Relaxed surfaces of YNi6Zn6 (Immm)

Miller indices refer to the conventional cell with roughly a = 4.9 Å, b = 8.2 Å, c = 8.5 Å. A slab's termination, or an adsorbate's site, needn't be the most stable one. Unless it was free, the lattice is the bulk crystal's, which may come from another functional.

A (010) slab (18 Ni, 3 Y and 18 Zn atoms), relaxed in r2SCAN with the first 13 atoms held:
39
Lattice="4.8916 0 0 0 8.5029 0 0 0 26.3244" pbc="T T F"
Zn 2.446 4.251 11.755
Ni 2.446 0 12.359
Ni 1.223 2.126 12.517
Ni 3.669 2.126 12.517
Ni 1.223 6.377 12.517
Ni 3.669 6.377 12.517
Ni 0 4.251 12.676
Zn 0 0 13.28
Zn 2.446 1.268 14.57
Zn 0 2.52 14.57
Y 2.446 4.251 14.57
Zn 0 5.982 14.57
Zn 2.446 7.235 14.57
Zn 0 0 7.632
Zn 2.446 4.251 8.387
Ni 1.189 2.086 8.491
Ni 3.702 2.086 8.491
Ni 0 4.251 8.479
Ni 1.189 6.417 8.491
Ni 3.702 6.417 8.491
Ni 2.446 0 8.607
Y 0 0 10.421
Zn 2.446 1.719 10.476
Zn 0 2.979 10.511
Zn 0 5.524 10.511
Zn 2.446 6.784 10.476
Zn 0 0 15.802
Ni 0 4.251 16.418
Ni 1.228 2.109 16.609
Ni 3.664 2.109 16.609
Ni 1.228 6.393 16.609
Ni 3.664 6.393 16.609
Ni 2.446 0 16.849
Zn 2.446 4.251 17.461
Y 0 0 18.543
Zn 0 2.989 18.565
Zn 0 5.514 18.565
Zn 2.446 1.844 18.684
Zn 2.446 6.659 18.684

A (001) slab (18 Ni, 3 Y and 18 Zn atoms), relaxed in r2SCAN with the first 13 atoms held:
39
Lattice="4.8916 0 0 0 8.2092 0 0 0 26.7865" pbc="T T F"
Y 0 0 11.901
Ni 2.446 1.894 11.901
Zn 0 2.815 11.901
Zn 0 5.394 11.901
Ni 2.446 6.316 11.901
Zn 2.446 4.105 13.169
Zn 2.446 0 13.632
Ni 1.223 2.052 14.027
Ni 3.669 2.052 14.027
Ni 1.223 6.157 14.027
Ni 3.669 6.157 14.027
Zn 0 4.105 14.422
Zn 0 0 14.885
Ni 0 2.292 7.748
Y 2.446 4.105 7.715
Ni 0 5.918 7.748
Zn 2.446 1.258 7.763
Zn 2.446 6.951 7.763
Zn 0 0 8.729
Zn 0 4.105 9.44
Ni 1.215 2.048 9.789
Ni 3.677 2.048 9.789
Ni 1.215 6.161 9.789
Ni 3.677 6.161 9.789
Zn 2.446 0 10.221
Zn 2.446 4.105 10.657
Zn 2.446 1.268 16.076
Ni 0 2.211 16.148
Ni 0 5.999 16.148
Zn 2.446 6.941 16.076
Y 2.446 4.105 16.178
Zn 0 0 17.68
Zn 0 4.105 18.007
Ni 1.271 2.081 18.135
Ni 3.621 2.081 18.135
Ni 1.271 6.128 18.135
Ni 3.621 6.128 18.135
Zn 2.446 0 18.677
Zn 2.446 4.105 19.066

A (011) slab (24 Ni, 4 Y and 24 Zn atoms), relaxed in r2SCAN:
52
Lattice="4.8916 0 0 0 11.8191 0 0 0 27.1118" pbc="T T F"
Ni 1.159 11.757 7.944
Ni 3.732 11.757 7.944
Zn 0 2.096 8.533
Zn 0 9.58 8.501
Zn 2.446 3.625 8.6
Zn 2.446 7.984 8.616
Ni 2.446 1.316 9.314
Zn 0 4.743 9.269
Ni 0 7.191 9.289
Zn 2.446 10.533 9.457
Y 0 0.032 10.52
Ni 1.21 2.998 10.599
Ni 3.682 2.998 10.599
Y 2.446 5.914 10.593
Ni 1.215 8.831 10.618
Ni 3.676 8.831 10.618
Zn 2.446 1.273 11.818
Zn 0 7.136 11.825
Ni 0 4.602 11.968
Ni 2.446 10.487 11.973
Zn 2.446 3.963 12.633
Zn 0 9.889 12.603
Zn 0 2.152 12.661
Zn 2.446 8.046 12.686
Ni 1.221 0.106 13.544
Ni 3.671 0.106 13.544
Ni 1.221 6.011 13.568
Ni 3.671 6.011 13.568
Zn 2.446 9.891 14.426
Zn 2.446 2.154 14.479
Zn 0 3.965 14.451
Zn 0 8.047 14.509
Ni 0 1.515 15.144
Ni 2.446 7.45 15.139
Zn 2.446 4.845 15.294
Zn 0 10.801 15.287
Y 2.446 0.204 16.519
Ni 1.21 3.119 16.513
Ni 3.682 3.119 16.513
Ni 1.215 9.105 16.494
Ni 3.676 9.105 16.494
Y 0 6.085 16.592
Zn 2.446 7.403 17.655
Zn 0 1.375 17.843
Ni 2.446 4.801 17.798
Ni 0 10.745 17.823
Zn 2.446 2.493 18.511
Zn 2.446 9.952 18.496
Zn 0 4.021 18.579
Zn 0 8.357 18.611
Ni 1.159 6.179 19.167
Ni 3.732 6.179 19.167

A (101) slab (18 Ni, 3 Y and 18 Zn atoms), relaxed in r2SCAN with the first 13 atoms held:
39
Lattice="6.3957 0 0 -1.1272 6.2956 0 0 0 26.7633" pbc="T T F"
Ni 1.327 1.565 11.89
Y 4.525 1.565 11.89
Zn -0.064 3.724 11.89
Ni 3.961 4.713 11.89
Zn 1.591 5.702 11.89
Zn 2.439 3.311 13.147
Zn -1.014 6.201 13.378
Ni 2.374 0.896 14.01
Ni 0.392 2.348 14.01
Ni 4.805 3.8 14.01
Ni 3.026 5.496 14.01
Zn 0.671 4.791 14.642
Zn 4.74 1.385 14.873
Ni -0.523 3.196 7.715
Ni 2.031 6.247 7.715
Y 6.353 0.035 7.818
Zn 1.787 2.222 7.787
Zn 3.396 4.145 7.787
Zn 4.235 1.808 8.819
Zn 0.878 4.617 9.132
Ni 2.25 0.765 9.774
Ni 0.229 2.201 9.777
Ni 4.912 3.946 9.774
Ni 3.142 5.682 9.777
Zn 2.528 3.237 10.452
Zn -0.897 6.103 10.691
Zn 0.858 0.938 16.04
Zn 4.497 5.286 16.04
Ni -0.523 3.147 16.14
Y 2.67 3.118 16.112
Ni 2.078 6.255 16.14
Zn 0.704 4.763 17.74
Zn 4.613 1.492 17.761
Ni 2.281 0.848 18.123
Ni 0.486 2.354 18.112
Ni 4.836 3.901 18.123
Ni 3.037 5.402 18.112
Zn -1.102 6.274 18.711
Zn 2.657 3.129 19.027

A (110) slab (18 Ni, 3 Y and 18 Zn atoms), relaxed in r2SCAN with the first 13 atoms held:
39
Lattice="6.3957 0 0 0.7435 6.3523 0 0 0 26.7747" pbc="T T F"
Zn 2.542 0.565 11.852
Ni 4.897 1.512 11.852
Zn 0.856 2.459 11.852
Ni 2.071 4.688 11.852
Y 5.268 4.688 11.852
Ni 3.118 2.774 12.984
Zn 7.075 6.295 13.293
Ni 3.961 0.679 13.953
Zn 5.484 2.562 13.953
Ni 1.135 3.856 13.953
Zn 3.183 5.149 13.953
Zn 1.591 1.416 14.613
Ni 5.548 4.937 14.923
Ni 3.177 0.088 7.729
Zn 4.415 2.238 7.713
Ni 0.456 3.145 7.729
Zn 2.736 4.125 7.713
Y 6.945 6.18 7.673
Ni 4.994 4.444 8.754
Zn 1.735 1.544 9.07
Ni 5.824 2.356 9.745
Ni 3.017 5.51 9.745
Zn 4.308 0.463 9.785
Zn 0.961 4.225 9.785
Zn 3.427 3.049 10.438
Ni 0.264 0.235 10.695
Zn 5.404 0.792 15.978
Zn 1.415 5.275 15.978
Y 3.397 3.023 16.087
Ni 6.606 3.042 16.068
Ni 3.789 6.208 16.068
Ni 1.287 1.146 17.154
Zn 5.237 4.66 17.583
Ni 5.525 2.143 18.01
Ni 2.771 5.239 18.01
Zn 3.555 0.773 18.297
Zn 1.181 3.441 18.297
Zn 7.023 6.249 18.638
Ni 3.562 3.169 18.716
